Relaxed structures: R-3m Sb(0001) on Fm-3m PbF2(111)

7 cells of Sb(0001) on 7 of PbF2(111), with [5-1-40] along [2-31]; the film is strained by −3.8% and −3.8% in the plane and +5.2% along its normal. The learned potential PET-MAD placed the film on the substrate, for up to three pairs of terminations. DFT then relaxed up to 6 Å on each side of the interface, with the rest of the substrate held and the rest of the film rigid, and the same atoms of each slab alone.

The interface (F84Pb42Sb56), relaxed in r2SCAN+rVV10:
182
Lattice="-2.0838 10.8275 0 -8.335 -7.2183 0 0 0 48" pbc="T T F"
F -6.252 -3.603 6.581
F -8.336 0.006 6.581
F -4.169 0.006 6.581
F -0.001 0.006 6.581
F -6.252 3.616 6.581
F -2.085 3.616 6.581
F -4.169 7.225 6.581
Pb -8.342 -2.401 7.244
Pb -4.174 -2.401 7.244
Pb -6.258 1.208 7.244
Pb -2.09 1.208 7.244
Pb -8.342 4.817 7.244
Pb -4.174 4.817 7.244
Pb -2.09 8.426 7.244
F -8.336 -4.806 8.17
F -6.252 -1.197 8.17
F -2.085 -1.197 8.17
F -8.336 2.412 8.17
F -4.168 2.412 8.17
F -6.252 6.021 8.17
F -2.085 6.021 8.17
F -8.334 -2.403 9.705
F -4.166 -2.403 9.705
F -6.25 1.206 9.705
F -2.082 1.206 9.705
F -8.334 4.815 9.705
F -4.166 4.815 9.705
F -2.082 8.425 9.705
Pb -8.338 -4.809 10.631
Pb -6.255 -1.2 10.631
Pb -2.087 -1.2 10.631
Pb -8.338 2.409 10.631
Pb -4.171 2.409 10.631
Pb -6.255 6.019 10.631
Pb -2.087 6.019 10.631
F -6.251 -3.609 11.501
F -8.335 0 11.501
F -4.168 0 11.501
F 0 0 11.501
F -6.251 3.609 11.501
F -2.084 3.609 11.501
F -4.168 7.218 11.501
F -8.335 -4.812 13.202
F -6.251 -1.203 13.202
F -2.084 -1.203 13.202
F -8.335 2.406 13.202
F -4.168 2.406 13.202
F -6.251 6.015 13.202
F -2.084 6.015 13.202
Pb -6.251 -3.609 14.053
Pb -8.335 0 14.053
Pb -4.168 0 14.053
Pb 0 0 14.053
Pb -6.251 3.609 14.053
Pb -2.084 3.609 14.053
Pb -4.168 7.218 14.053
F -8.335 -2.406 14.904
F -4.168 -2.406 14.904
F -6.251 1.203 14.904
F -2.084 1.203 14.904
F -8.335 4.812 14.904
F -4.168 4.812 14.904
F -2.084 8.421 14.904
F -6.251 -3.609 16.605
F -8.335 0 16.605
F -4.168 0 16.605
F 0 0 16.605
F -6.251 3.609 16.605
F -2.084 3.609 16.605
F -4.168 7.218 16.605
Pb -8.335 -2.406 17.456
Pb -4.168 -2.406 17.456
Pb -6.251 1.203 17.456
Pb -2.084 1.203 17.456
Pb -8.335 4.812 17.456
Pb -4.168 4.812 17.456
Pb -2.084 8.421 17.456
F -8.335 -4.812 18.306
F -6.251 -1.203 18.306
F -2.084 -1.203 18.306
F -8.335 2.406 18.306
F -4.168 2.406 18.306
F -6.251 6.015 18.306
F -2.084 6.015 18.306
F -8.335 -2.406 20.008
F -4.168 -2.406 20.008
F -6.251 1.203 20.008
F -2.084 1.203 20.008
F -8.335 4.812 20.008
F -4.168 4.812 20.008
F -2.084 8.421 20.008
Pb -8.335 -4.813 20.864
Pb -6.259 -1.209 20.868
Pb -2.073 -1.207 20.865
Pb -8.34 2.409 20.87
Pb -4.164 2.407 20.868
Pb -6.257 6.027 20.863
Pb -2.094 6.004 20.863
F -6.244 -3.614 21.744
F -0.014 -0.008 21.745
F -2.087 3.618 21.747
F -8.347 0 21.793
F -4.172 -0.009 21.79
F -6.248 3.613 21.791
F -4.17 7.217 21.8
F -8.338 -4.814 23.318
F -6.278 -1.251 23.328
F -2.104 -1.229 23.333
F -4.114 2.407 23.328
F -8.369 2.45 23.328
F -6.225 6.008 23.328
F -2.096 6.042 23.329
Pb -6.26 -3.605 24.229
Pb -8.356 -0.008 24.216
Pb -4.15 -0.015 24.213
Pb -10.411 3.613 24.233
Pb -6.248 3.631 24.215
Pb -2.082 3.602 24.235
Pb -4.167 7.216 24.247
F -6.247 1.201 24.608
F -4.197 -2.451 24.907
F -8.356 -2.383 24.906
F -2.09 1.168 24.901
F -8.304 4.825 24.906
F -4.114 4.803 24.91
F -2.106 8.472 24.916
Sb -6.844 -2.941 27.823
Sb -2.967 -1.331 27.758
Sb -6.255 1.199 27.832
Sb -2.38 2.759 27.821
Sb -9.545 3.778 27.822
Sb -5.706 5.315 27.751
Sb -1.757 6.829 27.751
Sb -4.168 7.217 29.285
Sb -9.225 -2.575 29.399
Sb -5.335 -1.045 29.382
Sb -1.498 0.517 29.397
Sb -8.66 1.526 29.378
Sb -4.771 3.125 29.38
Sb -8.034 5.659 29.396
Sb -8.306 -4.813 31.829
Sb -4.435 -3.268 31.822
Sb -7.709 -0.686 31.826
Sb -3.844 0.861 31.825
Sb -7.116 3.433 31.824
Sb -3.246 4.987 31.823
Sb -2.653 9.108 31.822
Sb -6.815 -2.916 33.402
Sb -2.945 -1.369 33.402
Sb -6.22 1.209 33.402
Sb -2.35 2.756 33.402
Sb -9.494 3.787 33.402
Sb -5.624 5.334 33.402
Sb -1.755 6.88 33.402
Sb -9.197 -2.573 35.778
Sb -5.327 -1.027 35.778
Sb -1.457 0.52 35.778
Sb -8.602 1.551 35.778
Sb -4.732 3.098 35.778
Sb -8.006 5.676 35.778
Sb -4.137 7.223 35.778
Sb -8.304 -4.809 37.358
Sb -4.434 -3.263 37.358
Sb -7.709 -0.685 37.358
Sb -3.839 0.862 37.358
Sb -7.113 3.44 37.358
Sb -3.243 4.987 37.358
Sb -2.648 9.111 37.358
Sb -6.817 -2.915 39.811
Sb -2.947 -1.368 39.811
Sb -6.222 1.21 39.811
Sb -2.352 2.757 39.811
Sb -9.496 3.788 39.811
Sb -5.627 5.335 39.811
Sb -1.757 6.882 39.811
Sb -9.198 -2.573 41.394
Sb -5.328 -1.027 41.394
Sb -1.458 0.52 41.394
Sb -8.602 1.551 41.394
Sb -4.733 3.098 41.394
Sb -8.007 5.676 41.394
Sb -4.137 7.223 41.394

The strained slab of R-3m Sb(0001) alone (Sb56), relaxed in r2SCAN+rVV10:
56
Lattice="-2.0838 10.8275 0 -8.335 -7.2183 0 0 0 26.88" pbc="T T F"
Sb -6.837 -2.923 6.641
Sb -2.967 -1.376 6.64
Sb -6.242 1.202 6.638
Sb -2.373 2.75 6.642
Sb -9.517 3.779 6.641
Sb -5.647 5.327 6.64
Sb -1.777 6.874 6.64
Sb -9.218 -2.578 8.223
Sb -5.348 -1.03 8.222
Sb -1.479 0.515 8.223
Sb -8.622 1.546 8.223
Sb -4.754 3.093 8.223
Sb -8.027 5.67 8.223
Sb -4.157 7.218 8.222
Sb -8.325 -4.812 10.674
Sb -4.454 -3.265 10.674
Sb -7.729 -0.689 10.674
Sb -3.859 0.86 10.673
Sb -7.133 3.438 10.675
Sb -3.264 4.983 10.674
Sb -2.668 9.108 10.672
Sb -6.837 -2.923 12.249
Sb -2.967 -1.377 12.249
Sb -6.242 1.201 12.249
Sb -2.372 2.748 12.249
Sb -9.516 3.779 12.249
Sb -5.646 5.326 12.249
Sb -1.776 6.873 12.249
Sb -9.219 -2.581 14.626
Sb -5.349 -1.034 14.626
Sb -1.479 0.513 14.626
Sb -8.624 1.544 14.626
Sb -4.754 3.091 14.626
Sb -8.028 5.669 14.626
Sb -4.158 7.215 14.626
Sb -8.326 -4.817 16.205
Sb -4.456 -3.27 16.205
Sb -7.731 -0.692 16.205
Sb -3.861 0.855 16.205
Sb -7.135 3.433 16.205
Sb -3.265 4.979 16.205
Sb -2.67 9.104 16.205
Sb -6.839 -2.922 18.658
Sb -2.969 -1.375 18.658
Sb -6.244 1.203 18.658
Sb -2.374 2.749 18.658
Sb -9.518 3.781 18.658
Sb -5.648 5.327 18.658
Sb -1.779 6.874 18.658
Sb -9.22 -2.581 20.242
Sb -5.35 -1.034 20.242
Sb -1.48 0.513 20.242
Sb -8.624 1.544 20.242
Sb -4.755 3.091 20.242
Sb -8.029 5.669 20.242
Sb -4.159 7.215 20.242
